Relaxed surfaces of Fe3Ir2 (C2/m)

Miller indices refer to the conventional cell with roughly a = 8.3 Å, b = 3.7 Å, c = 5.9 Å, beta = 134.4°. A slab's termination, or an adsorbate's site, needn't be the most stable one. Unless it was free, the lattice is the bulk crystal's, which may come from another functional.

A (11-2) slab (24 Fe and 16 Ir atoms), relaxed in RPBE:
40
Lattice="4.5328 0 0 0.0308 13.3727 0 0 0 20.8538" pbc="T T F"
Fe 0.741 4.027 7.134
Fe 3.023 10.713 7.134
Fe 2.987 0.046 7.192
Fe 0.737 1.347 7.189
Ir 3.029 2.669 7.221
Ir 2.971 5.366 7.225
Fe 0.736 6.732 7.192
Fe 3.019 8.034 7.189
Ir 0.778 9.355 7.221
Ir 0.72 12.052 7.225
Ir 1.462 0.034 9.336
Fe 3.677 1.373 9.335
Ir 1.371 2.755 9.328
Fe 3.689 4.067 9.332
Fe 1.453 5.382 9.331
Ir 3.744 6.72 9.336
Fe 1.426 8.06 9.335
Ir 3.653 9.442 9.328
Fe 1.438 10.754 9.332
Fe 3.735 12.069 9.331
Ir 4.347 0.103 11.518
Fe 2.105 1.441 11.523
Fe 4.402 2.756 11.522
Ir 2.187 4.068 11.526
Fe 4.413 5.45 11.519
Ir 2.096 6.789 11.518
Fe 4.387 8.127 11.523
Fe 2.151 9.442 11.522
Ir 4.469 10.754 11.526
Fe 2.162 12.136 11.519
Ir 0.587 1.457 13.629
Ir 0.529 4.154 13.633
Ir 2.869 8.144 13.629
Ir 2.811 10.84 13.633
Fe 2.821 0.091 13.662
Fe 2.817 2.796 13.72
Fe 2.821 5.476 13.665
Fe 0.57 6.777 13.662
Fe 0.566 9.482 13.72
Fe 0.57 12.162 13.665

A (11-2) slab with O added as an adsorbate (48 Fe, 32 Ir and 1 O atoms), relaxed in RPBE with the first 40 atoms held:
81
Lattice="9.0657 0 0 0.0308 13.3727 0 0 0 20.8538" pbc="T T F"
Fe 2.987 0.046 5.942
Fe 7.52 0.046 5.942
Fe 0.737 1.347 5.939
Fe 5.27 1.347 5.939
Fe 0.741 4.027 5.884
Fe 5.274 4.027 5.884
Fe 0.736 6.732 5.942
Fe 5.269 6.732 5.942
Fe 3.019 8.034 5.939
Fe 7.552 8.034 5.939
Fe 3.023 10.713 5.884
Fe 7.556 10.713 5.884
Ir 3.029 2.669 5.971
Ir 7.562 2.669 5.971
Ir 2.971 5.366 5.975
Ir 7.504 5.366 5.975
Ir 0.778 9.355 5.971
Ir 5.311 9.355 5.971
Ir 0.72 12.052 5.975
Ir 5.253 12.052 5.975
Ir 1.462 0.034 8.086
Ir 5.995 0.034 8.086
Fe 3.677 1.373 8.085
Fe 8.21 1.373 8.085
Ir 1.371 2.755 8.078
Ir 5.904 2.755 8.078
Fe 3.689 4.067 8.082
Fe 8.221 4.067 8.082
Fe 1.453 5.382 8.081
Fe 5.986 5.382 8.081
Ir 3.744 6.72 8.086
Ir 8.277 6.72 8.086
Fe 1.426 8.06 8.085
Fe 5.959 8.06 8.085
Ir 3.653 9.442 8.078
Ir 8.185 9.442 8.078
Fe 1.438 10.754 8.082
Fe 5.97 10.754 8.082
Fe 3.735 12.069 8.081
Fe 8.268 12.069 8.081
Ir 4.353 0.111 10.264
Ir 8.882 0.106 10.265
Fe 2.111 1.447 10.258
Fe 6.648 1.431 10.289
Fe 4.411 2.759 10.269
Fe 8.935 2.759 10.259
Ir 2.197 4.073 10.273
Ir 6.726 4.071 10.273
Fe 4.416 5.454 10.267
Fe 8.95 5.455 10.261
Ir 2.098 6.794 10.265
Ir 6.63 6.79 10.26
Fe 4.392 8.13 10.267
Fe 8.921 8.126 10.268
Fe 2.156 9.446 10.266
Fe 6.682 9.455 10.268
Ir 4.469 10.765 10.263
Ir 8.996 10.756 10.282
Fe 2.151 12.149 10.281
Fe 6.704 12.135 10.294
Fe 2.83 0.11 12.409
Ir 0.627 1.504 12.351
Ir 5.129 1.462 12.38
Ir 0.543 4.173 12.373
Ir 5.075 4.162 12.381
Fe 2.833 5.486 12.415
Fe 7.367 5.487 12.413
Fe 0.579 6.78 12.411
Fe 5.116 6.783 12.408
Ir 2.882 8.148 12.374
Ir 7.413 8.144 12.364
Fe 0.612 9.435 12.429
Fe 5.112 9.484 12.439
Ir 2.812 10.854 12.374
Fe 5.068 12.16 12.399
Fe 7.383 0.152 12.501
Fe 2.838 2.82 12.48
Fe 7.36 2.818 12.462
Ir 7.331 10.778 12.46
Fe 0.583 12.19 12.513
O 8.157 12.232 13.669

A (11-2) slab with O added as an adsorbate (48 Fe, 32 Ir and 1 O atoms), relaxed in RPBE with the first 40 atoms held:
81
Lattice="9.0657 0 0 0.0308 13.3727 0 0 0 20.8538" pbc="T T F"
Fe 2.987 0.046 5.942
Fe 7.52 0.046 5.942
Fe 0.737 1.347 5.939
Fe 5.27 1.347 5.939
Fe 0.741 4.027 5.884
Fe 5.274 4.027 5.884
Fe 0.736 6.732 5.942
Fe 5.269 6.732 5.942
Fe 3.019 8.034 5.939
Fe 7.552 8.034 5.939
Fe 3.023 10.713 5.884
Fe 7.556 10.713 5.884
Ir 3.029 2.669 5.971
Ir 7.562 2.669 5.971
Ir 2.971 5.366 5.975
Ir 7.504 5.366 5.975
Ir 0.778 9.355 5.971
Ir 5.311 9.355 5.971
Ir 0.72 12.052 5.975
Ir 5.253 12.052 5.975
Ir 1.462 0.034 8.086
Ir 5.995 0.034 8.086
Fe 3.677 1.373 8.085
Fe 8.21 1.373 8.085
Ir 1.371 2.755 8.078
Ir 5.904 2.755 8.078
Fe 3.689 4.067 8.082
Fe 8.221 4.067 8.082
Fe 1.453 5.382 8.081
Fe 5.986 5.382 8.081
Ir 3.744 6.72 8.086
Ir 8.277 6.72 8.086
Fe 1.426 8.06 8.085
Fe 5.959 8.06 8.085
Ir 3.653 9.442 8.078
Ir 8.185 9.442 8.078
Fe 1.438 10.754 8.082
Fe 5.97 10.754 8.082
Fe 3.735 12.069 8.081
Fe 8.268 12.069 8.081
Ir 4.34 0.106 10.272
Ir 8.899 0.097 10.28
Fe 2.109 1.439 10.279
Fe 6.636 1.439 10.271
Fe 4.403 2.756 10.268
Fe 8.934 2.761 10.26
Ir 2.19 4.069 10.273
Ir 6.719 4.07 10.275
Fe 4.413 5.454 10.266
Fe 8.943 5.456 10.264
Ir 2.093 6.792 10.265
Ir 6.628 6.791 10.263
Fe 4.388 8.125 10.264
Fe 8.924 8.131 10.274
Fe 6.687 9.446 10.271
Fe 2.158 9.45 10.27
Ir 4.461 10.757 10.288
Ir 9.008 10.768 10.278
Fe 2.168 12.126 10.261
Fe 6.696 12.142 10.262
Fe 7.36 0.106 12.42
Ir 0.551 1.509 12.364
Ir 5.122 1.466 12.379
Ir 0.531 4.174 12.375
Ir 5.061 4.158 12.379
Fe 2.821 5.482 12.414
Fe 7.358 5.484 12.415
Fe 0.579 6.78 12.423
Fe 5.106 6.778 12.412
Ir 2.883 8.141 12.369
Ir 7.396 8.143 12.377
Fe 0.548 9.431 12.413
Ir 7.355 10.848 12.381
Fe 5.159 12.176 12.401
Fe 2.826 0.118 12.474
Fe 2.819 2.805 12.462
Fe 7.345 2.814 12.479
Fe 5.114 9.479 12.454
Ir 2.862 10.786 12.455
Fe 0.543 12.193 12.467
O 2.036 12.225 13.617

A (11-2) slab with O added as an adsorbate (48 Fe, 32 Ir and 1 O atoms, net moment 0.2 μB), relaxed in RPBE with the first 40 atoms held:
81
Lattice="9.0657 0 0 0.0308 13.3727 0 0 0 20.8538" pbc="T T F"
Fe 2.987 0.046 5.942
Fe 7.52 0.046 5.942
Fe 0.737 1.347 5.939
Fe 5.27 1.347 5.939
Fe 0.741 4.027 5.884
Fe 5.274 4.027 5.884
Fe 0.736 6.732 5.942
Fe 5.269 6.732 5.942
Fe 3.019 8.034 5.939
Fe 7.552 8.034 5.939
Fe 3.023 10.713 5.884
Fe 7.556 10.713 5.884
Ir 3.029 2.669 5.971
Ir 7.562 2.669 5.971
Ir 2.971 5.366 5.975
Ir 7.504 5.366 5.975
Ir 0.778 9.355 5.971
Ir 5.311 9.355 5.971
Ir 0.72 12.052 5.975
Ir 5.253 12.052 5.975
Ir 1.462 0.034 8.086
Ir 5.995 0.034 8.086
Fe 3.677 1.373 8.085
Fe 8.21 1.373 8.085
Ir 1.371 2.755 8.078
Ir 5.904 2.755 8.078
Fe 3.689 4.067 8.082
Fe 8.221 4.067 8.082
Fe 1.453 5.382 8.081
Fe 5.986 5.382 8.081
Ir 3.744 6.72 8.086
Ir 8.277 6.72 8.086
Fe 1.426 8.06 8.085
Fe 5.959 8.06 8.085
Ir 3.653 9.442 8.078
Ir 8.185 9.442 8.078
Fe 1.438 10.754 8.082
Fe 5.97 10.754 8.082
Fe 3.735 12.069 8.081
Fe 8.268 12.069 8.081
Ir 4.343 0.104 10.264
Ir 8.875 0.098 10.261
Fe 2.102 1.437 10.274
Fe 6.633 1.439 10.275
Fe 4.397 2.755 10.268
Fe 8.934 2.755 10.265
Ir 2.188 4.078 10.282
Ir 6.717 4.07 10.271
Fe 8.953 5.448 10.273
Fe 4.401 5.453 10.277
Ir 2.098 6.8 10.255
Ir 6.628 6.79 10.255
Fe 4.387 8.134 10.291
Fe 8.928 8.113 10.287
Fe 2.152 9.427 10.281
Fe 6.69 9.442 10.266
Ir 4.477 10.758 10.26
Ir 9.005 10.754 10.268
Fe 2.162 12.136 10.266
Fe 6.692 12.14 10.263
Fe 2.819 0.086 12.413
Fe 7.355 0.084 12.41
Ir 0.585 1.436 12.374
Ir 5.113 1.452 12.379
Ir 0.497 4.103 12.365
Ir 5.062 4.148 12.376
Fe 7.359 5.464 12.409
Fe 5.152 6.77 12.389
Ir 7.402 8.136 12.381
Fe 0.538 9.521 12.443
Fe 5.098 9.476 12.43
Ir 2.82 10.834 12.365
Ir 7.344 10.834 12.372
Fe 0.58 12.161 12.418
Fe 5.103 12.161 12.411
Fe 2.818 2.783 12.461
Fe 7.344 2.782 12.462
Fe 2.818 5.446 12.5
Fe 0.544 6.749 12.483
Ir 2.902 8.178 12.457
O 2.054 6.742 13.637

A (11-2) slab with CO added as an adsorbate (1 C, 48 Fe, 32 Ir and 1 O atoms, net moment 0.2 μB), relaxed in RPBE with the first 40 atoms held:
82
Lattice="9.0657 0 0 0.0308 13.3727 0 0 0 20.8538" pbc="T T F"
Fe 2.987 0.046 5.942
Fe 7.52 0.046 5.942
Fe 0.737 1.347 5.939
Fe 5.27 1.347 5.939
Fe 0.741 4.027 5.884
Fe 5.274 4.027 5.884
Fe 0.736 6.732 5.942
Fe 5.269 6.732 5.942
Fe 3.019 8.034 5.939
Fe 7.552 8.034 5.939
Fe 3.023 10.713 5.884
Fe 7.556 10.713 5.884
Ir 3.029 2.669 5.971
Ir 7.562 2.669 5.971
Ir 2.971 5.366 5.975
Ir 7.504 5.366 5.975
Ir 0.778 9.355 5.971
Ir 5.311 9.355 5.971
Ir 0.72 12.052 5.975
Ir 5.253 12.052 5.975
Ir 1.462 0.034 8.086
Ir 5.995 0.034 8.086
Fe 3.677 1.373 8.085
Fe 8.21 1.373 8.085
Ir 1.371 2.755 8.078
Ir 5.904 2.755 8.078
Fe 3.689 4.067 8.082
Fe 8.221 4.067 8.082
Fe 1.453 5.382 8.081
Fe 5.986 5.382 8.081
Ir 3.744 6.72 8.086
Ir 8.277 6.72 8.086
Fe 1.426 8.06 8.085
Fe 5.959 8.06 8.085
Ir 3.653 9.442 8.078
Ir 8.185 9.442 8.078
Fe 1.438 10.754 8.082
Fe 5.97 10.754 8.082
Fe 3.735 12.069 8.081
Fe 8.268 12.069 8.081
Ir 4.342 0.101 10.261
Ir 8.887 0.097 10.265
Fe 2.106 1.443 10.268
Fe 6.639 1.44 10.268
Fe 4.403 2.756 10.266
Fe 8.935 2.755 10.267
Ir 2.192 4.067 10.273
Ir 6.724 4.066 10.276
Fe 4.417 5.449 10.263
Fe 8.949 5.453 10.266
Ir 2.1 6.795 10.269
Ir 6.63 6.788 10.263
Fe 4.387 8.125 10.268
Fe 8.925 8.126 10.267
Fe 2.156 9.444 10.273
Fe 6.68 9.44 10.273
Ir 4.438 10.752 10.306
Ir 9.015 10.752 10.276
Fe 2.166 12.136 10.281
Fe 6.688 12.135 10.263
Fe 2.824 0.127 12.384
Fe 7.363 0.102 12.411
Ir 0.589 1.465 12.376
Ir 5.133 1.462 12.37
Ir 0.537 4.154 12.377
Ir 5.07 4.152 12.379
Fe 2.831 5.475 12.413
Fe 7.365 5.473 12.415
Fe 0.576 6.769 12.412
Fe 5.121 6.765 12.407
Ir 2.881 8.112 12.376
Ir 7.411 8.139 12.374
Fe 0.555 9.464 12.444
Fe 5.13 9.462 12.444
Ir 7.353 10.846 12.374
Fe 0.554 12.179 12.407
Fe 5.132 12.178 12.411
Fe 2.824 2.803 12.471
Fe 7.359 2.802 12.477
Ir 2.853 10.843 12.614
C 2.646 10.951 14.461
O 2.55 11.017 15.621
